Relaxed crystal structures

CaRu2As2 (I4/mmm), relaxed in PBE:
{"group": "I4/mmm", "cell": {"a": 4.21, "c": 10.41}, "sites": [["Ca", "2a", 0, 0, 0], ["Ru", "4d", 0, 0.5, 0.25], ["As", "4e", 0, 0, 0.367]]}

SrIr2As2 (I4/mmm), relaxed in PBE:
{"group": "I4/mmm", "cell": {"a": 4.087, "c": 12.275}, "sites": [["Sr", "2a", 0, 0, 0], ["Ir", "4d", 0, 0.5, 0.25], ["As", "4e", 0, 0, 0.3649]]}

EuNi2As2 (I4/mmm), relaxed in r2SCAN:
{"group": "I4/mmm", "cell": {"a": 4.089, "c": 10.075}, "sites": [["Eu", "2a", 0, 0, 0], ["Ni", "4d", 0, 0.5, 0.25], ["As", "4e", 0, 0, 0.3647]]}
